Relaxed structures from a DFT study of B on C's site next to P on Si's site in SiC (F-43m)

They can include metastable forms and reference structures, such as a clean host or a free molecule. Learned potentials proposed many of the starting structures, and made any amorphous part.

A periodic cell (BC127PSi127), relaxed in DD-r2SCAN (15.3% exact exchange):
256
Lattice="-8.6887 8.6887 8.6887 8.6887 -8.6887 8.6887 8.6887 8.6887 -8.6887" pbc="T T T"
C 7.598 7.606 -7.599
Si 8.684 6.517 -6.512
Si 6.514 8.69 -6.514
C 7.598 5.431 -5.426
C 5.429 7.602 -5.43
Si 4.344 4.346 -4.344
Si 8.689 4.346 -4.346
Si 6.514 6.517 -4.343
Si 6.513 10.861 -4.341
C 3.258 3.258 -3.257
C 7.603 3.26 -3.258
C 11.946 3.259 -3.258
C 5.428 5.431 -3.256
C 9.775 5.431 -3.258
C 7.602 7.602 -3.257
C 5.431 9.772 -3.259
Si 4.344 2.175 -2.172
Si 8.689 2.174 -2.174
Si 13.032 2.173 -2.173
Si 2.172 4.345 -2.17
Si 6.516 4.346 -2.172
Si 10.86 4.344 -2.174
Si 4.343 6.518 -2.171
Si 8.689 6.516 -2.173
Si 2.171 8.691 -2.173
Si 6.517 8.688 -2.171
Si 4.345 10.86 -2.173
C 3.257 1.087 -1.086
C 11.947 1.086 -1.086
C 1.086 3.258 -1.085
C 5.429 3.258 -1.087
C 9.774 3.258 -1.086
C 3.257 5.431 -1.085
C 7.602 5.431 -1.086
C 11.946 5.43 -1.086
C 1.086 7.603 -1.086
C 5.43 7.603 -1.085
C 3.258 9.775 -1.086
C 5.452 11.923 -1.082
Si 4.327 -0.003 0.004
Si 13.033 0.001 0.001
Si 17.365 0.01 0.002
Si 2.168 2.174 0.004
Si 6.514 2.172 -0.002
Si 10.86 2.171 0
Si -0.002 4.345 0.001
Si 4.342 4.345 0
Si 8.687 4.344 0
Si 2.171 6.518 0
Si 6.517 6.517 0.001
Si 0.001 8.691 -0.001
Si 4.344 8.691 0
Si 6.526 10.849 0.002
Si 2.173 10.866 -0.001
Si 0.005 13.035 -0.001
C 3.254 -1.064 1.11
C 1.082 1.091 1.09
C 5.43 1.078 1.077
C 9.772 1.084 1.083
C 14.118 1.09 1.089
C -1.089 3.262 1.088
C 3.257 3.258 1.086
C 7.6 3.256 1.083
C 11.946 3.259 1.087
C 1.085 5.431 1.087
C 5.427 5.431 1.084
C 9.774 5.43 1.087
C -1.086 7.603 1.085
C 3.258 7.603 1.086
C 7.606 7.602 1.089
C 1.086 9.775 1.086
C 5.433 9.771 1.089
C -1.087 11.948 1.086
C 3.261 11.935 1.098
C 1.074 14.122 1.098
Si 4.345 -2.171 2.173
Si 13.033 -2.172 2.172
Si 2.17 0.01 2.184
Si 6.513 -0.003 2.172
Si 10.86 -0.004 2.167
Si -0.003 2.175 2.175
Si 4.341 2.17 2.171
Si 8.686 2.17 2.169
Si 13.03 2.174 2.175
Si -2.174 4.347 2.173
Si 2.171 4.345 2.173
Si 6.512 4.344 2.167
Si 10.857 4.341 2.171
Si 0.001 6.519 2.171
Si 4.343 6.517 2.172
Si 8.689 6.514 2.175
Si 2.173 8.691 2.171
Si 6.517 8.687 2.174
Si 0.002 10.864 2.169
Si 4.344 10.857 2.176
Si -2.171 13.035 2.171
Si 2.173 13.035 2.167
C 3.258 -3.258 3.258
C 7.61 -3.259 3.267
C 11.946 -3.258 3.258
C 1.083 -1.083 3.262
C 5.431 -1.085 3.261
C 9.771 -1.087 3.255
C -1.089 1.089 3.261
C 3.256 1.094 3.267
C 7.6 1.084 3.255
C 11.945 1.078 3.25
C -3.259 3.268 3.266
C 1.084 3.262 3.261
C 5.429 3.256 3.255
C 9.77 3.254 3.254
C -1.089 5.432 3.26
C 3.258 5.43 3.258
C 7.594 5.429 3.25
C 1.087 7.603 3.258
C 5.429 7.602 3.259
C -1.085 9.777 3.257
C 3.259 9.771 3.263
C -3.259 11.949 3.257
C 1.086 11.948 3.258
Si 8.693 -4.345 4.349
Si 2.171 -2.172 4.343
Si 6.517 -2.173 4.346
Si 10.859 -2.172 4.344
Si -0.003 0.001 4.346
Si 4.343 0.001 4.346
Si 8.686 -0.002 4.343
Si 13.032 -0.001 4.343
Si 2.171 2.177 4.349
Si 6.514 2.17 4.343
Si 10.858 2.161 4.334
Si -0.001 4.347 4.346
Si 4.344 4.344 4.344
Si 8.677 4.343 4.334
Si 13.016 4.341 4.348
Si -2.162 6.532 4.334
Si 2.173 6.517 4.345
Si 6.515 6.516 4.343
Si 10.856 6.5 4.348
Si -4.329 8.699 4.334
Si 0.006 8.693 4.34
Si 4.344 8.687 4.346
Si 8.689 8.686 4.347
Si -2.168 10.867 4.34
Si 2.173 10.862 4.343
C 7.606 -5.433 5.432
C 5.43 -3.259 5.43
C 9.777 -3.258 5.433
C 3.257 -1.085 5.43
C 7.602 -1.087 5.431
C 11.945 -1.086 5.43
C 1.083 1.09 5.432
C 5.429 1.086 5.431
C 9.771 1.083 5.427
C 11.943 3.234 5.408
C -1.094 3.268 5.43
C 3.258 3.261 5.433
C 7.598 3.255 5.427
C 1.085 5.431 5.431
C 5.43 5.43 5.43
C 9.75 5.427 5.408
C -3.272 5.474 5.443
C -5.388 7.59 5.444
C -1.081 7.606 5.427
C 3.258 7.601 5.432
C 7.599 7.604 5.43
C -3.255 9.781 5.427
C 1.087 9.776 5.431
C 5.429 9.775 5.432
Si 8.689 -6.519 6.519
Si 6.517 -4.345 6.516
Si 4.343 -2.173 6.515
Si 8.689 -2.171 6.517
Si 2.171 0.001 6.516
Si 6.514 -0.001 6.517
Si -0.003 2.174 6.519
Si 4.345 2.173 6.517
Si 8.684 2.168 6.516
Si -2.176 4.341 6.533
Si 2.173 4.345 6.518
Si 6.518 4.344 6.516
Si 10.844 4.329 6.49
P -4.333 6.529 6.504
Si 0.002 6.517 6.517
Si 4.345 6.516 6.518
Si 8.688 6.517 6.516
Si -6.521 8.685 6.533
Si -2.162 8.699 6.501
Si 2.173 8.689 6.516
Si 6.515 8.69 6.517
C 7.594 -7.594 7.604
C 5.427 -5.428 7.603
C 7.602 -3.258 7.603
C 1.088 -1.088 7.603
C 5.428 -1.088 7.602
C -1.078 1.078 7.604
C 3.258 1.086 7.603
C 7.598 1.082 7.602
C 9.762 3.246 7.6
C 1.085 3.259 7.603
C 5.43 3.259 7.603
C -1.086 5.43 7.603
C 3.258 5.43 7.603
C 7.603 5.431 7.602
B -5.396 5.465 7.568
C -3.272 7.59 7.56
C 1.085 7.602 7.602
C 5.43 7.603 7.604
C 9.75 7.625 7.606
C -1.089 9.773 7.601
Si 6.512 -6.512 8.689
Si 4.342 -4.344 8.688
Si 2.172 -2.174 8.688
Si 6.516 -2.172 8.687
Si 0.004 -0.004 8.689
Si 4.344 0 8.687
Si 2.172 2.171 8.689
Si 6.518 2.174 8.687
Si -4.318 4.329 8.705
Si 0.001 4.341 8.692
Si 4.345 4.344 8.689
Si -6.533 6.544 8.705
Si -2.176 6.5 8.693
Si 2.173 6.515 8.688
Si 6.518 6.517 8.689
Si -0.001 8.687 8.686
C 5.429 -3.257 9.775
C 3.258 -1.087 9.775
C 1.089 1.084 9.777
C 5.43 1.087 9.773
C -1.082 3.254 9.779
C 3.258 3.258 9.775
C -3.237 5.427 9.799
C 1.085 5.43 9.775
C 5.43 5.431 9.774
C -1.094 7.603 9.766
C 3.258 7.6 9.772
Si 4.344 -2.172 10.859
Si 2.174 -0.002 10.861
Si 6.52 0.005 10.855
Si 0.003 2.17 10.864
Si 4.346 2.174 10.86
Si -2.163 4.343 10.872
Si 2.172 4.344 10.862
Si -0.003 6.514 10.86
C 3.257 -3.259 11.947
C 5.434 -1.082 11.941
C -1.083 1.084 11.949
C 3.26 1.084 11.949
C 1.089 3.256 11.95
C 1.095 -1.086 11.955
C -3.256 3.255 11.951
Si -2.171 2.17 13.035
Si 2.174 2.172 13.035
Si -4.344 4.344 13.031
C 1.095 1.078 14.119

A periodic cell (BC127PSi127, charge +1, net moment 1 μB), relaxed in r2SCAN:
256
Lattice="-8.7134 8.7134 8.7134 8.7134 -8.7134 8.7134 8.7134 8.7134 -8.7134" pbc="T T T"
Si 8.712 6.547 -6.532
C 5.436 7.624 -5.438
C 7.62 9.801 -5.445
Si 4.359 4.36 -4.36
Si 8.717 4.358 -4.356
Si 6.536 6.537 -4.358
Si 8.711 8.714 -4.353
Si 6.531 10.894 -4.352
Si 4.351 8.714 -4.35
C 3.273 3.271 -3.271
C 7.629 3.271 -3.27
C 11.979 3.267 -3.266
C 5.45 5.447 -3.27
C 9.803 5.447 -3.267
C 3.265 7.624 -3.264
C 7.624 7.625 -3.268
C 5.443 9.804 -3.265
C 3.268 11.992 -3.256
Si 4.375 2.194 -2.186
Si 8.715 2.181 -2.179
Si 13.065 2.179 -2.177
Si 2.181 4.357 -2.18
Si 6.542 4.362 -2.18
Si 10.891 4.357 -2.176
Si 4.358 6.535 -2.179
Si 8.715 6.537 -2.177
Si 2.177 8.712 -2.177
Si 6.534 8.713 -2.177
Si 4.356 10.891 -2.173
C 3.298 1.114 -1.093
C 7.626 1.09 -1.089
C 11.978 1.09 -1.088
C 16.321 1.097 -1.094
C 1.09 3.265 -1.09
C 5.457 3.276 -1.09
C 9.802 3.269 -1.088
C 14.153 3.271 -1.09
C 3.269 5.445 -1.09
C 7.627 5.449 -1.088
C 1.089 7.624 -1.09
C 5.446 7.624 -1.089
C 3.267 9.803 -1.088
C 1.089 11.981 -1.087
Si 8.714 0.001 0.001
Si 13.062 0.001 0.002
Si 17.357 0.018 0.028
Si 2.182 2.18 -0.009
Si 6.535 2.178 -0.002
Si 10.89 2.18 0.001
Si 15.233 2.187 0.002
Si 0 4.357 -0.002
Si 4.359 4.358 -0.003
Si 8.713 4.358 0
Si 2.178 6.534 -0.001
Si 6.536 6.536 0
Si 0.001 8.712 -0.002
Si 4.357 8.711 0.001
Si 2.181 10.887 0.003
C 7.626 -1.09 1.09
C 11.978 -1.088 1.092
C 16.31 -1.094 1.107
C 1.093 1.087 1.087
C 5.441 1.08 1.091
C 9.802 1.091 1.092
C 14.153 1.09 1.091
C 3.268 3.267 1.088
C 7.623 3.266 1.091
C 11.979 3.269 1.091
C 1.088 5.444 1.089
C 5.446 5.446 1.09
C 9.802 5.447 1.091
C -1.086 7.624 1.086
C 3.266 7.624 1.088
C 7.625 7.624 1.091
C 1.09 9.803 1.088
C 5.447 9.8 1.09
C -1.08 11.99 1.089
C 3.273 11.974 1.094
C 1.135 14.169 1.08
Si 8.716 -2.179 2.18
Si 13.063 -2.179 2.182
Si 2.167 -0.006 2.179
Si 6.538 -0.003 2.179
Si 10.889 0.001 2.182
Si 15.227 0.003 2.193
Si -0.013 2.183 2.183
Si 4.354 2.176 2.174
Si 8.71 2.178 2.179
Si 13.064 2.182 2.182
Si 2.177 4.356 2.175
Si 6.531 4.355 2.176
Si 10.891 4.36 2.179
Si 0 6.535 2.177
Si 4.353 6.534 2.175
Si 8.714 6.537 2.178
Si -2.171 8.715 2.172
Si 2.178 8.712 2.178
Si 6.536 8.712 2.179
Si 0.004 10.892 2.177
Si 4.363 10.883 2.184
Si 2.199 13.054 2.195
C 3.273 -3.272 3.275
C 7.627 -3.268 3.27
C 11.979 -3.267 3.269
C 1.089 -1.091 3.268
C 5.447 -1.091 3.267
C 9.802 -1.089 3.27
C 3.268 1.077 3.257
C 7.623 1.088 3.268
C 11.978 1.093 3.273
C -3.27 3.269 3.27
C 1.089 3.264 3.265
C 5.444 3.265 3.266
C 9.803 3.271 3.271
C -1.091 5.444 3.269
C 3.265 5.445 3.266
C 7.622 5.448 3.269
C -3.256 7.625 3.258
C 1.088 7.623 3.266
C 5.44 7.625 3.264
C -1.085 9.805 3.264
C 3.266 9.801 3.268
C -3.264 11.984 3.265
C 1.091 11.983 3.266
C -1.08 14.159 3.259
Si 6.52 6.533 4.348
Si -4.337 8.721 4.34
Si 4.363 -4.363 4.365
Si 8.716 -4.358 4.358
Si 2.181 -2.181 4.362
Si 6.539 -2.182 4.361
Si 10.891 -2.179 4.359
Si 4.357 -0.005 4.358
Si 8.714 -0.001 4.358
Si 2.176 2.172 4.354
Si 6.531 2.174 4.355
Si 10.889 2.182 4.363
Si -4.359 4.361 4.359
Si -0.003 4.356 4.358
Si 4.35 4.353 4.353
Si 8.701 4.353 4.352
Si -2.178 6.538 4.357
Si 2.176 6.534 4.355
Si 0.001 8.714 4.355
Si 4.352 8.713 4.357
Si -2.172 10.896 4.352
Si 2.179 10.89 4.359
C 7.624 -5.447 5.447
C 5.447 -3.268 5.449
C 9.803 -3.269 5.447
C 3.268 -1.09 5.446
C 7.624 -1.089 5.447
C 1.089 1.087 5.445
C 5.444 1.087 5.445
C 9.802 1.09 5.448
C -1.09 3.267 5.447
C 3.265 3.262 5.442
C 7.621 3.268 5.448
C 1.089 5.444 5.445
C 5.44 5.444 5.445
C 9.807 5.45 5.448
C -5.414 7.628 5.419
C -1.088 7.624 5.445
C 3.264 7.623 5.445
C 7.608 7.63 5.439
C -3.258 9.808 5.441
C 1.088 9.803 5.445
C 5.439 9.804 5.445
C -3.272 5.445 5.455
Si 6.536 -4.357 6.536
Si 4.357 -2.179 6.537
Si 8.714 -2.18 6.536
Si 2.178 -0.001 6.537
Si 6.535 -0.002 6.536
Si 0 2.177 6.537
Si 4.351 2.172 6.534
Si 8.711 2.175 6.534
Si 6.515 4.343 6.532
Si -2.176 4.357 6.538
Si 2.176 4.353 6.534
Si 10.88 4.356 6.542
Si 0 6.535 6.535
Si 4.348 6.534 6.535
Si 8.645 6.508 6.514
Si -4.35 6.552 6.532
Si -6.49 8.745 6.5
Si -2.172 8.718 6.531
Si 2.176 8.714 6.535
Si 6.518 8.716 6.533
C 3.266 -3.266 7.625
C 7.625 -3.269 7.625
C 1.089 -1.089 7.625
C 5.446 -1.089 7.625
C -1.089 1.089 7.624
C 3.266 1.087 7.625
C 7.625 1.09 7.624
C -3.267 3.268 7.626
C 1.089 3.266 7.624
C 5.437 3.261 7.625
C -1.088 5.445 7.625
C 3.264 5.444 7.623
C 7.599 5.431 7.63
C -3.262 7.624 7.624
C 1.089 7.625 7.624
C 5.438 7.624 7.625
C -5.45 5.455 7.668
B -7.55 7.594 7.659
Si 4.353 -4.354 8.715
Si 2.178 -2.177 8.715
Si 6.536 -2.179 8.713
Si 0 0 8.715
Si 4.358 0.001 8.714
Si -2.175 2.175 8.717
Si 2.177 2.177 8.714
Si 6.537 2.18 8.712
Si -4.337 4.34 8.735
Si 0.002 4.355 8.715
Si 4.349 4.354 8.714
Si 8.713 4.354 8.702
P -6.502 6.505 8.744
Si -2.171 6.533 8.715
Si 2.176 6.535 8.714
Si 6.513 6.531 8.719
Si -4.35 8.716 8.697
C 7.621 -5.447 9.801
C 5.446 -3.268 9.802
C 3.269 -1.088 9.803
C 1.089 1.088 9.804
C 5.451 1.092 9.801
C -1.087 3.265 9.803
C 3.265 3.267 9.802
C -3.257 5.44 9.808
C 1.089 5.447 9.802
C 5.437 5.443 9.806
C -5.45 7.581 9.794
Si 6.531 -4.354 10.893
Si 4.359 -2.176 10.89
Si 2.181 0.002 10.891
Si 0.002 2.177 10.893
Si 4.36 2.181 10.889
Si -2.169 4.35 10.899
Si 2.177 4.358 10.89
Si 6.534 4.359 10.89
Si -4.337 6.513 10.909
C 3.268 -3.266 11.982
C 1.09 -1.088 11.983
C -1.089 1.088 11.982
C 3.273 1.092 11.977
C -3.265 3.265 11.984
C 1.09 3.271 11.977
Si 2.183 -2.169 13.067
Si 0.004 0.004 13.069
Si -2.177 2.176 13.073
Si 2.183 2.187 13.061
C 1.095 1.103 14.145
Si 0.003 2.178 15.245

A periodic cell (BC127PSi127), relaxed in r2SCAN:
256
Lattice="-8.7134 8.7134 8.7134 8.7134 -8.7134 8.7134 8.7134 8.7134 -8.7134" pbc="T T T"
C 7.62 7.628 -7.621
Si 8.709 6.536 -6.531
Si 6.533 8.715 -6.533
C 7.62 5.447 -5.442
C 5.444 7.624 -5.445
Si 4.356 4.358 -4.356
Si 8.714 4.358 -4.358
Si 6.533 6.535 -4.355
Si 6.532 10.892 -4.354
C 3.268 3.268 -3.267
C 7.625 3.269 -3.267
C 11.981 3.268 -3.268
C 5.444 5.446 -3.266
C 9.803 5.446 -3.268
C 7.623 7.624 -3.266
C 5.446 9.8 -3.268
Si 4.356 2.181 -2.178
Si 8.714 2.18 -2.18
Si 13.069 2.179 -2.179
Si 2.178 4.358 -2.177
Si 6.534 4.358 -2.178
Si 10.891 4.357 -2.18
Si 4.355 6.536 -2.177
Si 8.714 6.535 -2.179
Si 2.178 8.715 -2.179
Si 6.536 8.712 -2.178
Si 4.357 10.891 -2.179
C 3.266 1.09 -1.088
C 11.981 1.089 -1.089
C 1.089 3.267 -1.088
C 5.445 3.268 -1.09
C 9.802 3.267 -1.089
C 3.266 5.446 -1.088
C 7.624 5.446 -1.089
C 11.98 5.445 -1.089
C 1.089 7.625 -1.089
C 5.446 7.625 -1.088
C 3.267 9.803 -1.089
C 5.467 11.957 -1.085
Si 4.34 -0.003 0.004
Si 13.07 0.001 0.001
Si 17.415 0.01 0.002
Si 2.174 2.18 0.004
Si 6.533 2.178 -0.002
Si 10.891 2.177 0
Si -0.002 4.357 0.001
Si 4.355 4.358 0
Si 8.712 4.356 0
Si 2.178 6.537 0
Si 6.535 6.536 0.001
Si 0.001 8.715 -0.001
Si 4.357 8.715 0
Si 2.179 10.897 -0.001
Si 6.545 10.88 0.002
Si 0.005 13.072 -0.001
C 3.263 -1.067 1.113
C 1.085 1.094 1.093
C 5.446 1.082 1.08
C 9.8 1.087 1.086
C 14.158 1.093 1.092
C -1.092 3.271 1.091
C 3.266 3.267 1.089
C 7.621 3.266 1.086
C 11.98 3.268 1.09
C 1.088 5.446 1.09
C 5.443 5.446 1.087
C 9.802 5.445 1.09
C -1.089 7.624 1.088
C 3.267 7.625 1.089
C 7.628 7.623 1.092
C 1.089 9.803 1.089
C 5.449 9.799 1.092
C -1.09 11.982 1.089
C 3.27 11.969 1.101
C 1.077 14.163 1.101
Si 4.357 -2.177 2.179
Si 13.07 -2.179 2.178
Si 2.176 0.01 2.19
Si 6.532 -0.003 2.178
Si 10.891 -0.004 2.174
Si -0.003 2.181 2.181
Si 4.354 2.176 2.177
Si 8.71 2.176 2.176
Si 13.067 2.18 2.181
Si -2.18 4.359 2.179
Si 2.177 4.357 2.18
Si 6.53 4.356 2.174
Si 10.888 4.353 2.177
Si 0.001 6.537 2.177
Si 4.356 6.536 2.178
Si 8.714 6.533 2.181
Si 2.179 8.715 2.177
Si 6.536 8.712 2.181
Si 0.002 10.895 2.176
Si 4.357 10.888 2.183
Si -2.177 13.072 2.177
Si 2.179 13.072 2.173
C 3.267 -3.267 3.267
C 7.632 -3.269 3.276
C 11.98 -3.267 3.268
C 1.086 -1.086 3.271
C 5.446 -1.088 3.271
C 9.799 -1.09 3.264
C -1.092 1.092 3.27
C 3.266 1.098 3.276
C 7.621 1.087 3.265
C 11.979 1.081 3.259
C -3.268 3.277 3.275
C 1.087 3.271 3.27
C 5.444 3.265 3.264
C 9.798 3.264 3.263
C -1.092 5.448 3.27
C 3.267 5.446 3.268
C 7.616 5.445 3.259
C 1.09 7.624 3.267
C 5.445 7.623 3.268
C -1.088 9.805 3.266
C 3.268 9.799 3.272
C -3.268 11.983 3.267
C 1.089 11.982 3.268
Si 10.889 2.167 4.347
Si 8.701 4.355 4.347
Si -2.168 6.551 4.346
Si -4.342 8.724 4.346
Si 8.718 -4.357 4.361
Si 2.178 -2.178 4.355
Si 6.536 -2.179 4.358
Si 10.89 -2.178 4.356
Si -0.003 0.001 4.359
Si 4.356 0.001 4.358
Si 8.711 -0.002 4.356
Si 13.069 -0.001 4.355
Si 2.177 2.183 4.361
Si 6.533 2.176 4.356
Si -0.001 4.359 4.358
Si 4.357 4.356 4.356
Si 13.053 4.353 4.36
Si 2.179 6.535 4.357
Si 6.533 6.535 4.356
Si 10.887 6.519 4.36
Si 0.006 8.718 4.352
Si 4.356 8.712 4.358
Si 8.713 8.711 4.36
Si -2.174 10.898 4.352
Si 2.179 10.893 4.355
C 7.628 -5.448 5.447
C 5.446 -3.268 5.446
C 9.805 -3.267 5.449
C 3.266 -1.089 5.446
C 7.623 -1.09 5.447
C 11.98 -1.089 5.445
C 1.086 1.093 5.447
C 5.444 1.089 5.447
C 9.799 1.086 5.443
C 11.977 3.243 5.424
C -1.097 3.277 5.446
C 3.267 3.27 5.449
C 7.62 3.265 5.443
C 1.089 5.447 5.447
C 5.446 5.445 5.445
C 9.778 5.442 5.424
C -1.084 7.628 5.442
C 3.267 7.623 5.448
C 7.621 7.625 5.445
C -3.264 9.808 5.442
C 1.09 9.804 5.446
C 5.445 9.802 5.447
C -3.28 5.488 5.458
C -5.404 7.612 5.458
Si 8.714 -6.538 6.538
Si 6.535 -4.357 6.535
Si 4.355 -2.179 6.534
Si 8.714 -2.177 6.536
Si 2.177 0.001 6.535
Si 6.533 -0.001 6.535
Si -0.003 2.18 6.538
Si 4.357 2.179 6.536
Si 8.709 2.174 6.535
Si 10.876 4.341 6.508
Si 2.179 4.357 6.537
Si 6.536 4.357 6.535
P -4.346 6.546 6.524
Si 0.002 6.535 6.535
Si 4.357 6.534 6.536
Si 8.712 6.536 6.534
Si -2.168 8.724 6.52
Si 2.179 8.713 6.535
Si 6.533 8.715 6.536
Si -2.182 4.353 6.552
Si -6.54 8.711 6.552
C 7.616 -7.616 7.626
C 5.443 -5.443 7.624
C 7.624 -3.268 7.624
C 1.091 -1.092 7.624
C 5.444 -1.091 7.624
C -1.081 1.081 7.626
C 3.267 1.089 7.624
C 7.62 1.085 7.624
C 1.088 3.268 7.625
C 5.446 3.268 7.624
C 9.79 3.256 7.621
C -1.089 5.445 7.625
C 3.267 5.445 7.625
C 7.624 5.446 7.624
B -5.412 5.48 7.59
C -3.28 7.612 7.582
C 1.089 7.624 7.624
C 5.446 7.625 7.625
C 9.778 7.646 7.628
C -1.092 9.801 7.623
Si 6.53 -6.53 8.714
Si 4.355 -4.356 8.713
Si 2.178 -2.18 8.713
Si 6.534 -2.178 8.712
Si 0.004 -0.004 8.714
Si 4.356 0 8.712
Si 2.178 2.177 8.714
Si 6.536 2.18 8.712
Si -4.33 4.341 8.729
Si 0.001 4.353 8.717
Si 4.358 4.357 8.714
Si -2.182 6.519 8.718
Si 2.179 6.534 8.713
Si 6.536 6.536 8.714
Si -6.551 6.562 8.729
Si -0.001 8.712 8.711
C 5.445 -3.267 9.803
C 3.268 -1.09 9.803
C 1.092 1.087 9.805
C 5.445 1.09 9.801
C -1.085 3.264 9.807
C 3.267 3.267 9.803
C -3.246 5.442 9.827
C 1.088 5.445 9.803
C 5.446 5.446 9.802
C -1.097 7.625 9.794
C 3.267 7.622 9.8
Si 4.356 -2.178 10.89
Si 2.18 -0.001 10.892
Si 6.539 0.005 10.886
Si 0.002 2.176 10.895
Si 4.358 2.18 10.891
Si -2.169 4.355 10.903
Si 2.178 4.356 10.893
Si -0.003 6.533 10.891
C 3.266 -3.268 11.981
C 1.098 -1.089 11.989
C 5.449 -1.085 11.975
C -1.087 1.087 11.983
C 3.269 1.087 11.983
C -3.265 3.265 11.985
C 1.092 3.266 11.984
Si -2.178 2.176 13.072
Si 2.18 2.178 13.072
Si -4.357 4.357 13.068
C 1.098 1.082 14.159
